Relaxed surfaces of KNbO3 (P21/c)

Miller indices refer to the conventional cell with roughly a = 5.1 Å, b = 14.7 Å, c = 8.7 Å, beta = 93.5°. A slab's termination, or an adsorbate's site, needn't be the most stable one. Unless it was free, the lattice is the bulk crystal's, which may come from another functional.

A (130) slab (24 K, 24 Nb and 72 O atoms), relaxed in PBEsol with the first 52 atoms held:
120
Lattice="8.6506 0 0 0.8625 21.006 0 0 0 27.8885" pbc="T T F"
O 8.367 1.293 11.698
O 2.284 1.856 11.719
O 5.184 11.775 11.718
Nb 1.72 0.059 12.056
O 6.897 9.233 12.109
O 4.029 20.03 12.053
O 5.484 0.976 12.338
O 2.616 11.773 12.282
Nb 7.793 20.947 12.335
O 4.329 9.231 12.672
O 7.229 19.15 12.671
O 1.146 19.713 12.693
Nb 8.847 17.896 12.915
O 1.446 8.579 12.963
O 0.565 3.823 13.112
K 4.897 17.75 13.249
O 6.217 6.883 13.284
K 6.58 14.359 13.43
Nb 4.234 11.48 13.525
K 2.254 14.465 13.541
O 4.89 4.278 13.586
O 3.373 6.661 13.589
K 8.935 11.14 13.658
O 1.815 17.091 13.659
Nb 6.333 8.824 13.891
O 7.621 16.778 13.869
O 1.604 0.587 14.019
Nb 2.893 8.541 13.998
O 7.41 0.274 14.23
K 0.291 6.225 14.231
K 6.971 2.9 14.348
O 5.853 10.705 14.3
O 4.336 13.087 14.303
Nb 4.991 5.885 14.364
K 2.646 3.007 14.459
O 3.008 10.482 14.604
K 5.191 20.621 14.64
O 8.661 13.542 14.776
O 7.779 8.786 14.926
Nb 1.241 20.475 14.973
O 4.896 8.134 15.216
O 8.942 18.658 15.196
O 2.859 19.221 15.217
O 6.609 5.592 15.607
O 3.741 16.389 15.551
Nb 2.295 17.424 15.554
O 2.329 8.133 15.78
Nb 7.505 17.306 15.833
O 6.059 18.342 15.836
O 4.042 5.59 16.17
O 6.942 15.509 16.17
O 0.858 16.072 16.191
O 7.09 4.276 7.658
O 9.216 19.312 8.177
O 8.156 1.331 8.264
Nb 7.106 2.907 8.775
O 4.372 16.217 8.991
O 5.408 2.433 9.097
K 7.056 6.274 9.238
Nb 9.196 20.711 9.239
O 4.607 12.815 9.413
O 1.558 12.077 9.53
K 2.373 17.807 9.546
O 6.519 10.499 9.687
O 6.615 14.143 9.806
K 4.298 0.31 9.892
K 6.727 17.697 10.022
K 9.159 14.456 10.149
Nb 4.713 14.868 10.126
O 2.216 20.552 10.119
O 5.192 7.785 10.159
O 3.666 10.213 10.173
O 7.695 20.387 10.318
O 7.794 3.69 10.384
Nb 3.074 12.134 10.441
Nb 6.45 12.289 10.384
O 1.902 4.335 10.679
K 0.439 9.979 10.692
Nb 5.263 9.42 10.849
O 3.027 14.157 10.836
K 2.89 6.706 11.023
K 4.407 3.328 11.268
O 8.945 17.182 11.266
Nb 0.751 3.182 11.462
O 7.89 12.402 11.455
O 5.267 15.755 11.612
O 3.959 1.61 16.276
O 1.336 4.963 16.434
Nb 8.475 14.184 16.427
O 0.28 0.183 16.623
K 4.819 14.037 16.621
K 6.336 10.66 16.865
Nb 3.962 7.945 17.04
O 6.198 3.208 17.052
K 8.786 7.387 17.197
O 7.324 13.03 17.209
Nb 6.152 5.231 17.448
Nb 2.776 5.076 17.504
O 1.432 13.675 17.505
O 2.393 17.984 17.571
K 8.717 2.909 17.74
O 5.56 7.152 17.715
O 4.034 9.581 17.729
Nb 4.513 2.497 17.763
O 7.873 17.82 17.769
K 3.361 20.674 17.867
K 4.927 17.056 17.996
O 2.611 3.222 18.082
O 2.707 6.866 18.202
K 7.715 20.564 18.342
O 7.667 5.288 18.358
O 4.618 4.551 18.476
Nb 0.892 17.66 18.65
K 2.169 11.091 18.651
O 3.818 14.932 18.792
O 4.853 1.149 18.897
Nb 2.12 14.458 19.113
O 1.07 16.034 19.625
O 0.872 19.06 19.711
O 2.135 13.089 20.231

A (11-1) slab (24 K, 24 Nb and 72 O atoms), relaxed in PBEsol with the first 42 atoms held:
120
Lattice="9.769 0 0 -2.3634 15.2253 0 0 0 28.2091" pbc="T T F"
K 7.087 0.279 11.881
K 5.045 12.321 12.054
O 4.171 0.366 12.368
O 4.258 7.914 12.578
K 7.814 9.809 12.675
O 0.903 13.121 12.715
O 3.043 5.226 12.808
Nb 4.665 5.947 12.914
K 1.342 7.568 12.933
Nb -1.401 13.673 12.949
O 6.969 6.535 13.03
O 0.613 10.129 13.011
O 5.631 4.223 13.085
Nb 7.583 4.214 13.189
O 7.817 2.442 13.254
O 6.745 14.329 13.265
K 0.616 1.988 13.353
O -0.246 4.852 13.471
O 3.456 14.267 14.025
Nb 0.847 11.559 14.06
O -0.435 15.004 14.059
Nb 1.517 14.953 14.149
O 2.799 11.508 14.15
O -1.093 12.245 14.184
O 4.973 6.435 14.738
K 4.111 9.299 14.857
O 5.387 12.183 14.944
Nb 6.913 7.073 15.02
O 6.679 8.845 14.955
O -0.904 7.064 15.124
O 4.114 1.157 15.198
O 7.527 4.751 15.179
K 3.385 3.718 15.277
Nb 0.061 5.34 15.295
Nb 3.764 12.839 15.26
O 1.684 6.06 15.401
K 6.682 1.478 15.535
O 1.461 13.391 15.494
O 0.468 3.373 15.631
O 0.556 10.921 15.841
K 7.087 14.191 16.155
K 7.408 11.008 16.328
O 2.059 8.612 7.612
O 5.242 15.156 7.562
O 3.898 5.734 7.908
K 2.758 14.873 7.906
K -0.574 8.126 8.227
O 0.541 1.209 8.257
K 5.685 10.544 8.372
O -1.272 14.014 8.518
Nb 2.638 7.212 8.552
Nb 6.626 14.764 8.631
O 1.168 6.179 8.682
O 4.787 7.864 8.936
O -1.456 10.835 8.914
K 8.365 3.177 8.985
O 5.764 3.868 8.968
Nb 5.412 5.615 9.017
O 7.223 6.357 9.112
O 6.372 12.969 9.3
O 3.315 0.392 9.67
Nb -1.426 12.443 9.697
Nb 1.42 0.892 9.875
O 0.505 12.698 10.022
O 9.036 0.474 10.247
K 1.593 10.357 10.327
O 2.641 7.852 10.407
O 3.047 13.843 10.512
O 4.302 10.247 10.639
O 1.529 2.47 10.724
Nb 4.517 8.468 10.743
O 5.09 5.909 10.876
K 0.996 5.044 11
Nb 7.535 6.711 11.045
O 6.501 8.324 11.002
Nb 1.354 14.169 10.984
K 4.224 2.814 11.119
O -0.604 7.393 11.106
O 7.867 4.727 11.343
O -0.82 14.743 11.327
O -1.881 12.249 11.548
O 4.245 14.263 16.662
O 6.629 6.56 16.866
O 3.183 11.769 16.882
O 5.331 3.894 17.103
K 0.503 8.473 17.09
O 7.995 2.962 17.207
Nb 6.961 4.575 17.164
K 3.731 6.242 17.209
Nb 1.01 12.343 17.225
O -0.364 5.378 17.334
Nb 0.21 2.818 17.466
O 3.197 8.817 17.485
O 0.424 1.039 17.57
O -0.684 12.669 17.697
O 2.086 3.435 17.802
K 3.134 0.929 17.882
O 5.46 10.813 17.963
O 1.858 13.814 18.187
Nb 3.306 10.395 18.334
O 1.412 10.894 18.54
Nb 3.789 14.069 18.512
O 5.761 13.543 18.909
O 7.273 4.929 19.097
Nb -0.685 5.672 19.192
O -1.038 7.418 19.241
K 6.131 8.109 19.224
O 6.183 0.452 19.295
O -0.06 3.423 19.273
O 3.559 5.108 19.528
Nb 5.506 11.748 19.578
Nb 2.089 4.075 19.657
O 3.636 12.498 19.691
K 8.81 0.743 19.837
K 5.301 3.161 19.982
O 4.186 10.077 19.952
O 0.828 5.552 20.301
K -0.394 11.639 20.303
O 2.667 2.675 20.597
O 6.89 11.356 20.648
